Relaxed surfaces of PtAs17V18Si18 (P4mm)

Miller indices refer to the conventional cell with roughly a = 10.2 Å, c = 7.4 Å. A slab's termination, or an adsorbate's site, needn't be the most stable one. Unless it was free, the lattice is the bulk crystal's, which may come from another functional.

A (001) slab (34 As, 2 Pt, 36 Si and 36 V atoms), relaxed in r2SCAN with the first 36 atoms held:
108
Lattice="10.1945 0 0 0 10.1945 0 0 0 27.7655" pbc="T T F"
V 0 0 12.069
V 3.411 0 12.051
V 6.783 0 12.051
V 0 3.411 12.051
V 3.4 3.4 12.061
V 6.794 3.4 12.061
V 0 6.783 12.051
V 3.4 6.794 12.061
V 6.794 6.794 12.061
As 5.097 1.701 13.043
As 1.701 5.097 13.043
As 5.097 5.097 13.038
As 8.493 5.097 13.043
As 5.097 8.493 13.043
As 1.675 1.675 13.067
As 8.52 1.675 13.067
As 1.675 8.52 13.067
As 8.52 8.52 13.067
Pt 0 0 14.699
As 3.39 0 14.734
As 6.805 0 14.734
As 0 3.39 14.734
As 3.413 3.413 14.718
As 6.781 3.413 14.718
As 0 6.805 14.734
As 3.413 6.781 14.718
As 6.781 6.781 14.718
V 5.097 1.706 15.715
V 1.759 1.759 15.702
V 8.435 1.759 15.702
V 1.706 5.097 15.715
V 5.097 5.097 15.713
V 8.489 5.097 15.715
V 1.759 8.435 15.702
V 8.435 8.435 15.702
V 5.097 8.489 15.715
Pt 0 0 7.288
As 3.412 3.412 7.327
As 6.782 3.412 7.327
As 3.412 6.782 7.327
As 6.782 6.782 7.327
As 3.314 0 7.359
As 6.88 0 7.359
As 0 3.314 7.359
As 0 6.88 7.359
V 1.746 1.746 8.321
V 5.097 1.714 8.305
V 8.448 1.746 8.321
V 1.714 5.097 8.305
V 5.097 5.097 8.322
V 8.48 5.097 8.305
V 1.746 8.448 8.321
V 8.448 8.448 8.321
V 5.097 8.48 8.305
Si 1.702 0 10.151
Si 5.097 0 10.158
Si 8.492 0 10.151
Si 0 1.702 10.151
Si 3.401 1.703 10.181
Si 6.793 1.703 10.181
Si 1.703 3.401 10.181
Si 5.097 3.4 10.179
Si 8.492 3.401 10.181
Si 0 5.097 10.158
Si 3.4 5.097 10.179
Si 6.795 5.097 10.179
Si 1.703 6.793 10.181
Si 5.097 6.795 10.179
Si 8.492 6.793 10.181
Si 0 8.492 10.151
Si 3.401 8.492 10.181
Si 6.793 8.492 10.181
Si 1.696 0 17.534
Si 8.498 0 17.534
Si 0 1.696 17.534
Si 0 8.498 17.534
Si 5.097 0 17.588
Si 3.401 1.702 17.592
Si 6.794 1.702 17.592
Si 1.702 3.401 17.592
Si 5.097 3.398 17.604
Si 8.492 3.401 17.592
Si 0 5.097 17.588
Si 3.398 5.097 17.604
Si 6.797 5.097 17.604
Si 1.702 6.794 17.592
Si 5.097 6.797 17.604
Si 8.492 6.794 17.592
Si 3.401 8.492 17.592
Si 6.794 8.492 17.592
V 0 0 19.404
V 3.397 0 19.444
V 6.798 0 19.444
V 0 3.397 19.444
V 0 6.798 19.444
V 3.397 3.397 19.463
V 6.798 3.397 19.463
V 3.397 6.798 19.463
V 6.798 6.798 19.463
As 1.693 1.693 20.404
As 5.097 1.693 20.431
As 8.501 1.693 20.404
As 1.693 5.097 20.431
As 5.097 5.097 20.432
As 8.502 5.097 20.431
As 1.693 8.501 20.404
As 5.097 8.502 20.431
As 8.501 8.501 20.404
